Relaxed structures from a DFT study of C on Si's site at the 30° Shockley partial in Si (Fd-3m)

They can include metastable forms and reference structures, such as a clean host or a free molecule. Learned potentials proposed many of the starting structures, and made any amorphous part.

The defect in the dipole's cell (CSi575), relaxed in r2SCAN:
576
Lattice="20.5541 -18.8822 0.9265 19.5229 18.8822 -0.7957 0 0 15.3992" pbc="T T T"
Si 11.992 9.031 -0.318
Si 27.57 9.821 -0.267
Si 16.5 5.889 -0.151
Si 25.387 6.669 -0.177
Si 25.364 9.018 -0.185
Si 14.232 9.813 -0.201
Si 14.257 12.181 -0.179
Si 16.553 3.532 -0.084
Si 23.238 3.529 -0.073
Si 23.177 5.882 -0.126
Si 18.726 6.67 -0.123
Si 18.705 9.028 -0.139
Si 20.93 9.807 -0.134
Si 20.937 12.165 -0.105
Si 23.157 12.949 -0.131
Si 16.496 12.964 -0.119
Si 23.19 15.305 -0.065
Si 21.027 2.74 -0.047
Si 16.549 15.326 -0.047
Si 18.794 16.112 -0.017
Si 12.379 -0.415 0.14
Si 18.917 -0.401 0.081
Si 14.552 0.386 0.068
Si 21.122 0.386 0.061
Si 12.423 -2.784 0.266
Si 25.766 -2.74 0.251
Si 28.092 -6.652 0.402
Si 10.292 -6.047 0.432
Si 10.286 -3.736 0.436
Si 30.338 -3.427 0.441
Si 30.327 -5.823 0.502
Si 8.049 -6.73 0.554
Si 5.875 -2.776 0.671
Si 32.605 -2.687 0.821
Si 5.948 -0.394 0.849
Si 3.783 0.409 0.942
Si 39.535 -0.401 1.063
Si 37.34 0.402 1.113
Si 4.055 2.764 1.164
Si 6.325 3.529 1.244
Si 32.824 -0.334 1.255
Si 33.114 3.606 1.335
Si 6.374 5.894 1.319
Si 33.128 5.937 1.47
Si 8.624 6.648 1.518
Si 30.913 2.887 1.644
Si 28.707 6.712 1.602
Si 28.694 9.047 1.625
Si 10.874 9.845 1.578
Si 9.184 -0.631 1.719
Si 10.947 2.691 1.682
Si 13.135 5.879 1.681
Si 26.513 5.894 1.733
Si 15.356 9.033 1.738
Si 24.255 9.798 1.75
Si 24.382 2.747 1.841
Si 13.173 3.515 1.763
Si 26.592 3.543 1.764
Si 19.844 5.882 1.811
Si 15.367 6.669 1.76
Si 22.063 6.664 1.8
Si 22.038 9.017 1.787
Si 17.588 9.815 1.783
Si 24.253 12.147 1.775
Si 17.602 12.176 1.811
Si 19.834 12.956 1.829
Si 28.836 -0.371 1.944
Si 24.487 0.393 1.938
Si 17.685 2.742 1.863
Si 19.903 3.527 1.868
Si 19.881 15.314 1.901
Si 22.107 16.108 1.884
Si 15.599 -0.404 2.041
Si 22.28 -0.398 1.976
Si 11.245 0.363 2.037
Si 17.805 0.389 2.004
Si 17.888 -16.112 2.061
Si 20.136 -15.32 2.057
Si 20.229 -12.965 2.147
Si 20.182 -3.536 2.112
Si 15.726 -2.76 2.127
Si 22.4 -2.752 2.117
Si 15.816 -12.164 2.197
Si 22.461 -12.181 2.165
Si 15.821 -9.816 2.226
Si 22.482 -9.821 2.195
Si 18.036 -9.029 2.191
Si 24.716 -9.041 2.242
Si 18.016 -6.676 2.178
Si 24.709 -6.678 2.221
Si 13.572 -5.918 2.238
Si 20.233 -5.891 2.168
Si 13.528 -3.562 2.19
Si 26.907 -3.523 2.218
Si 11.404 -9.109 2.323
Si 26.941 -5.887 2.299
Si 9.17 -2.892 2.328
Si 29.13 -2.698 2.299
Si 30.893 0.628 2.26
Si 29.2 -9.849 2.401
Si 11.385 -6.761 2.357
Si 31.449 -6.652 2.461
Si 6.943 -5.959 2.499
Si 6.959 -3.62 2.546
Si 33.696 -5.892 2.659
Si 33.74 -3.523 2.734
Si 7.252 0.362 2.698
Si 36.01 -2.768 2.818
Si 2.705 -0.405 2.858
Si 0.511 0.399 2.909
Si 36.282 -0.414 3.038
Si 34.121 0.391 3.12
Si 7.468 2.704 3.153
Si 34.19 2.77 3.257
Si 32.03 6.707 3.419
Si 9.742 3.431 3.538
Si 29.798 3.723 3.538
Si 9.75 5.824 3.477
Si 29.788 6.028 3.542
Si 11.991 9.033 3.532
Si 11.986 6.65 3.578
Si 14.228 9.822 3.65
Si 27.587 9.806 3.579
Si 14.321 2.734 3.729
Si 27.663 2.772 3.711
Si 16.496 5.884 3.7
Si 23.187 5.882 3.721
Si 18.722 6.668 3.728
Si 25.398 6.671 3.668
Si 18.705 9.027 3.711
Si 25.372 9.021 3.662
Si 20.931 9.808 3.716
Si 14.248 12.194 3.674
Si 20.943 12.167 3.744
Si 16.492 12.96 3.741
Si 23.167 12.95 3.717
Si 27.701 0.405 3.84
Si 21.042 2.743 3.798
Si 16.549 3.525 3.769
Si 23.255 3.528 3.768
Si 16.543 15.319 3.819
Si 23.211 15.309 3.781
Si 18.783 16.108 3.841
Si 18.962 -0.395 3.919
Si 25.53 -0.396 3.913
Si 14.441 0.382 3.949
Si 21.168 0.39 3.899
Si 21.236 -16.113 3.981
Si 16.869 -15.313 4.041
Si 23.489 -15.323 4.013
Si 19.06 -2.75 4.026
Si 12.227 -0.435 4.046
Si 16.911 -12.958 4.107
Si 23.566 -12.964 4.094
Si 19.131 -12.173 4.083
Si 19.143 -9.816 4.113
Si 21.367 -9.034 4.117
Si 21.351 -6.677 4.103
Si 16.904 -5.894 4.104
Si 23.577 -5.897 4.131
Si 16.851 -3.541 4.052
Si 23.528 -3.54 4.065
Si 12.417 -2.782 4.121
Si 25.749 -2.744 4.105
Si 25.811 -12.19 4.16
Si 12.512 -9.845 4.24
Si 25.84 -9.821 4.182
Si 14.715 -9.034 4.161
Si 14.695 -6.685 4.154
Si 28.081 -9.039 4.298
Si 28.092 -6.658 4.251
Si 10.253 -5.936 4.283
Si 30.33 -5.836 4.349
Si 10.229 -3.571 4.295
Si 30.346 -3.447 4.287
Si 8.048 -6.731 4.404
Si 5.915 -2.794 4.514
Si 6.123 -0.431 4.636
Si 32.628 -2.723 4.661
Si 3.912 0.391 4.745
Si 30.934 0.618 4.715
Si 32.985 -0.391 5.027
Si 39.482 -0.406 4.959
Si 37.29 0.397 5.024
Si 4.054 2.756 5.001
Si 6.327 3.516 5.077
Si 6.379 5.886 5.16
Si 33.136 3.607 5.254
Si 33.141 5.943 5.32
Si 30.936 2.87 5.368
Si 8.626 6.645 5.363
Si 10.872 9.845 5.429
Si 10.921 2.676 5.545
Si 13.126 5.868 5.533
Si 28.697 6.725 5.503
Si 28.689 9.059 5.503
Si 13.158 3.499 5.616
Si 26.55 3.547 5.638
Si 26.502 5.899 5.593
Si 15.361 6.662 5.608
Si 22.067 6.662 5.647
Si 15.354 9.027 5.583
Si 22.04 9.015 5.636
Si 17.587 9.81 5.634
Si 24.257 9.794 5.599
Si 24.251 12.143 5.629
Si 28.991 -0.354 5.694
Si 17.696 2.745 5.71
Si 24.354 2.746 5.711
Si 19.917 3.528 5.716
Si 19.849 5.883 5.658
Si 17.606 12.172 5.663
Si 19.838 12.955 5.677
Si 19.888 15.313 5.747
Si 22.117 16.108 5.726
Si 15.636 -0.402 5.847
Si 17.833 0.392 5.825
Si 24.451 0.392 5.836
Si 20.164 -15.319 5.936
Si 22.254 -0.4 5.857
Si 17.936 -16.116 5.956
Si 20.227 -12.961 6.003
Si 15.825 -12.156 6.048
Si 22.458 -12.175 6.02
Si 22.484 -9.815 6.047
Si 18.038 -9.026 6.043
Si 18.015 -6.674 6.033
Si 20.232 -5.891 6.022
Si 13.536 -3.561 6.04
Si 20.178 -3.536 5.965
Si 15.733 -2.757 5.97
Si 22.394 -2.753 5.971
Si 11.089 0.342 5.987
Si 15.823 -9.808 6.078
Si 24.718 -9.034 6.095
Si 24.715 -6.67 6.071
Si 13.578 -5.914 6.084
Si 26.95 -5.877 6.146
Si 26.92 -3.509 6.064
Si 29.156 -2.686 6.135
Si 11.392 -9.076 6.171
Si 11.383 -6.74 6.171
Si 29.199 -9.853 6.25
Si 31.444 -6.652 6.317
Si 9.148 -2.891 6.306
Si 6.939 -5.964 6.353
Si 6.943 -3.627 6.424
Si 33.687 -5.887 6.523
Si 33.725 -3.515 6.61
Si 7.09 0.387 6.65
Si 35.989 -2.758 6.679
Si 2.766 -0.403 6.659
Si 0.571 0.4 6.726
Si 36.146 -0.396 6.938
Si 9.141 -0.634 6.958
Si 7.44 2.72 7.018
Si 33.942 0.429 7.051
Si 34.154 2.786 7.208
Si 9.743 5.829 7.33
Si 32.032 6.71 7.265
Si 9.728 3.439 7.39
Si 29.855 3.555 7.369
Si 29.831 5.911 7.38
Si 11.982 6.649 7.428
Si 11.991 9.031 7.38
Si 27.572 9.823 7.435
Si 16.501 5.889 7.548
Si 25.388 6.667 7.526
Si 25.367 9.016 7.517
Si 14.232 9.812 7.496
Si 14.257 12.18 7.517
Si 27.86 0.422 7.638
Si 14.334 2.734 7.574
Si 27.672 2.767 7.558
Si 16.556 3.531 7.614
Si 23.251 3.53 7.638
Si 23.178 5.882 7.576
Si 18.727 6.669 7.577
Si 18.706 9.027 7.562
Si 20.932 9.807 7.566
Si 20.938 12.164 7.595
Si 23.159 12.948 7.568
Si 16.496 12.966 7.589
Si 23.191 15.305 7.635
Si 25.646 -0.393 7.734
Si 21.037 2.742 7.659
Si 16.547 15.33 7.668
Si 18.792 16.113 7.686
Si 12.38 -0.417 7.84
Si 18.921 -0.397 7.783
Si 14.552 0.386 7.767
Si 21.127 0.387 7.764
Si 21.251 -16.114 7.853
Si 16.849 -15.314 7.906
Si 23.502 -15.325 7.869
Si 23.573 -12.966 7.94
Si 19.125 -12.174 7.937
Si 16.843 -3.539 7.905
Si 23.535 -3.534 7.913
Si 19.052 -2.751 7.88
Si 16.903 -12.958 7.965
Si 25.818 -12.195 8.005
Si 19.144 -9.817 7.964
Si 25.842 -9.824 8.03
Si 14.709 -9.038 8.015
Si 21.368 -9.033 7.969
Si 14.685 -6.688 8.008
Si 21.355 -6.675 7.953
Si 16.895 -5.893 7.957
Si 23.582 -5.893 7.98
Si 12.424 -2.786 7.967
Si 25.761 -2.744 7.952
Si 12.497 -9.829 8.093
Si 28.082 -9.039 8.148
Si 28.089 -6.656 8.102
Si 10.296 -6.056 8.143
Si 10.289 -3.743 8.141
Si 30.335 -3.432 8.145
Si 30.325 -5.827 8.203
Si 8.05 -6.729 8.256
Si 5.877 -2.777 8.371
Si 32.602 -2.686 8.541
Si 5.948 -0.396 8.548
Si 3.783 0.408 8.64
Si 39.535 -0.4 8.774
Si 37.342 0.407 8.828
Si 4.056 2.764 8.861
Si 6.327 3.528 8.941
Si 32.83 -0.333 9.011
Si 6.374 5.893 9.017
Si 33.116 3.613 9.225
Si 33.127 5.944 9.176
Si 8.624 6.648 9.216
Si 30.905 2.895 9.341
Si 28.703 6.717 9.304
Si 28.692 9.051 9.332
Si 10.874 9.843 9.278
Si 9.185 -0.632 9.415
Si 10.948 2.691 9.379
Si 13.135 5.879 9.379
Si 26.513 5.893 9.44
Si 15.356 9.032 9.436
Si 13.173 3.515 9.46
Si 26.6 3.542 9.512
Si 19.845 5.881 9.511
Si 15.367 6.669 9.458
Si 22.063 6.663 9.502
Si 22.039 9.016 9.488
Si 17.588 9.815 9.484
Si 24.255 9.797 9.45
Si 24.254 12.147 9.475
Si 17.603 12.177 9.514
Si 19.834 12.957 9.529
Si 24.493 0.392 9.644
Si 17.685 2.743 9.563
Si 24.388 2.747 9.567
Si 19.904 3.526 9.569
Si 19.881 15.315 9.602
Si 22.109 16.107 9.584
Si 15.598 -0.404 9.742
Si 22.284 -0.398 9.68
Si 28.841 -0.371 9.652
Si 11.245 0.363 9.735
Si 17.804 0.389 9.704
Si 17.891 -16.11 9.834
Si 20.139 -15.32 9.801
Si 20.182 -3.535 9.813
Si 15.726 -2.76 9.829
Si 22.401 -2.751 9.819
Si 20.229 -12.964 9.852
Si 15.817 -12.163 9.909
Si 22.462 -12.181 9.868
Si 15.822 -9.815 9.929
Si 22.482 -9.821 9.897
Si 18.037 -9.029 9.892
Si 24.716 -9.041 9.944
Si 18.016 -6.676 9.879
Si 24.708 -6.678 9.922
Si 13.572 -5.917 9.945
Si 20.234 -5.89 9.87
Si 13.528 -3.562 9.893
Si 26.905 -3.524 9.918
Si 26.94 -5.888 10
Si 9.171 -2.893 10.028
Si 29.129 -2.7 10
Si 30.891 0.643 9.968
Si 29.199 -9.851 10.101
Si 11.405 -9.109 10.068
Si 11.385 -6.76 10.081
Si 31.449 -6.655 10.162
Si 6.944 -5.96 10.2
Si 6.96 -3.621 10.246
Si 33.699 -5.903 10.358
Si 33.743 -3.539 10.434
Si 7.255 0.361 10.396
Si 35.994 -2.735 10.522
Si 2.712 -0.406 10.559
Si 0.521 0.402 10.614
Si 36.253 -0.367 10.753
Si 7.473 2.703 10.85
Si 34.096 0.485 10.895
Si 9.745 3.431 11.235
Si 9.751 5.824 11.176
Si 29.791 6.028 11.238
Si 32.054 6.628 11.163
Si 11.992 9.032 11.232
Si 34.041 2.902 11.291
Si 29.883 3.728 11.282
Si 11.987 6.65 11.277
Si 14.23 9.818 11.349
Si 27.585 9.805 11.285
Si 14.319 2.734 11.428
Si 27.726 2.771 11.449
Si 16.495 5.884 11.4
Si 23.188 5.881 11.424
Si 18.721 6.667 11.427
Si 25.399 6.672 11.372
Si 18.705 9.026 11.41
Si 25.37 9.022 11.364
Si 20.93 9.809 11.415
Si 14.251 12.188 11.374
Si 20.943 12.167 11.442
Si 16.489 12.973 11.439
Si 23.166 12.95 11.416
Si 21.037 2.741 11.502
Si 16.546 3.525 11.467
Si 23.249 3.527 11.478
Si 16.535 15.339 11.518
Si 23.212 15.309 11.48
Si 18.781 16.113 11.54
Si 18.959 -0.398 11.62
Si 25.541 -0.393 11.619
Si 14.439 0.383 11.648
Si 21.165 0.387 11.6
Si 27.717 0.407 11.552
Si 21.265 -16.113 11.696
Si 23.51 -15.321 11.719
Si 19.057 -2.754 11.728
Si 12.225 -0.433 11.746
Si 16.793 -15.304 11.808
Si 16.915 -12.959 11.818
Si 23.573 -12.962 11.794
Si 19.134 -12.172 11.786
Si 19.141 -9.819 11.815
Si 21.366 -9.034 11.819
Si 21.351 -6.678 11.804
Si 16.9 -5.902 11.806
Si 23.578 -5.895 11.832
Si 16.849 -3.547 11.753
Si 23.53 -3.539 11.767
Si 12.416 -2.78 11.823
Si 25.752 -2.74 11.807
Si 25.815 -12.188 11.86
Si 25.842 -9.82 11.882
Si 14.711 -9.046 11.866
Si 14.692 -6.694 11.858
Si 12.529 -9.9 11.973
Si 28.082 -9.04 11.999
Si 28.091 -6.66 11.951
Si 10.249 -5.929 11.992
Si 30.328 -5.842 12.05
Si 10.227 -3.565 12
Si 30.34 -3.455 11.985
Si 8.047 -6.731 12.107
Si 5.916 -2.794 12.213
Si 6.129 -0.431 12.336
Si 32.622 -2.757 12.353
Si 3.92 0.391 12.445
Si 30.994 0.695 12.422
Si 32.974 -0.441 12.721
Si 39.488 -0.402 12.659
Si 37.3 0.414 12.726
Si 4.074 2.755 12.702
Si 6.34 3.517 12.776
Si 6.383 5.887 12.859
Si 31.254 2.975 13.036
C 33.12 3.615 12.963
Si 33.134 5.604 13.005
Si 8.629 6.645 13.063
Si 10.874 9.844 13.129
Si 10.92 2.678 13.245
Si 13.126 5.869 13.233
Si 28.706 6.716 13.207
Si 28.691 9.051 13.205
Si 13.158 3.5 13.316
Si 26.563 3.546 13.341
Si 26.508 5.898 13.294
Si 15.361 6.662 13.308
Si 22.064 6.663 13.346
Si 15.354 9.027 13.284
Si 22.037 9.016 13.335
Si 17.587 9.811 13.331
Si 24.253 9.796 13.299
Si 24.249 12.144 13.329
Si 29.031 -0.305 13.398
Si 17.688 2.744 13.409
Si 24.361 2.744 13.412
Si 19.906 3.527 13.415
Si 19.847 5.882 13.358
Si 17.606 12.174 13.356
Si 19.838 12.955 13.375
Si 19.889 15.313 13.444
Si 22.119 16.108 13.424
Si 15.633 -0.404 13.546
Si 17.83 0.391 13.524
Si 24.448 0.39 13.535
Si 20.182 -15.311 13.635
Si 22.25 -0.405 13.556
Si 17.955 -16.101 13.659
Si 20.238 -12.955 13.703
Si 15.764 -12.246 13.747
Si 22.467 -12.169 13.72
Si 22.489 -9.809 13.746
Si 18.009 -9.066 13.743
Si 17.999 -6.702 13.733
Si 20.219 -5.907 13.721
Si 13.534 -3.562 13.74
Si 20.171 -3.548 13.665
Si 15.731 -2.759 13.669
Si 22.389 -2.76 13.671
Si 11.088 0.344 13.687
Si 15.784 -9.873 13.778
Si 24.724 -9.027 13.795
Si 24.723 -6.661 13.771
Si 13.577 -5.916 13.784
Si 26.959 -5.863 13.846
Si 26.937 -3.489 13.763
Si 29.178 -2.653 13.832
Si 11.395 -9.087 13.871
Si 11.384 -6.748 13.871
Si 29.201 -9.853 13.95
Si 31.445 -6.655 14.017
Si 9.144 -2.881 14.006
Si 6.937 -5.963 14.054
Si 6.942 -3.625 14.124
Si 33.69 -5.897 14.221
Si 33.727 -3.528 14.304
Si 35.978 -2.735 14.377
Si 2.773 -0.404 14.357
Si 0.58 0.401 14.422
Si 7.089 0.39 14.351
Si 36.119 -0.359 14.625
Si 34.003 2.899 14.575
Si 9.14 -0.627 14.661
Si 33.904 0.492 14.684
Si 7.443 2.722 14.721
Si 32.06 6.623 14.916
Si 29.955 3.542 15.019
Si 9.744 5.829 15.031
Si 9.729 3.44 15.092
Si 29.843 5.894 15.085
Si 11.983 6.65 15.129
Si 27.734 2.772 15.224
Si 27.863 0.428 15.332
Si 14.332 2.735 15.275
Si 25.647 -0.389 15.43
Si 21.278 -16.113 15.54
Si 16.775 -15.309 15.544
Si 23.521 -15.323 15.563
Si 23.579 -12.963 15.639
Si 19.127 -12.174 15.633
Si 16.841 -3.545 15.603
Si 23.538 -3.533 15.612
Si 19.048 -2.755 15.578
Si 16.905 -12.962 15.654
Si 25.822 -12.192 15.704
Si 19.141 -9.82 15.662
Si 25.846 -9.822 15.729
Si 14.704 -9.052 15.708
Si 21.366 -9.033 15.666
Si 14.681 -6.699 15.704
Si 21.355 -6.676 15.651
Si 16.89 -5.902 15.655
Si 23.583 -5.891 15.679
Si 12.513 -9.889 15.76
Si 28.084 -9.036 15.847
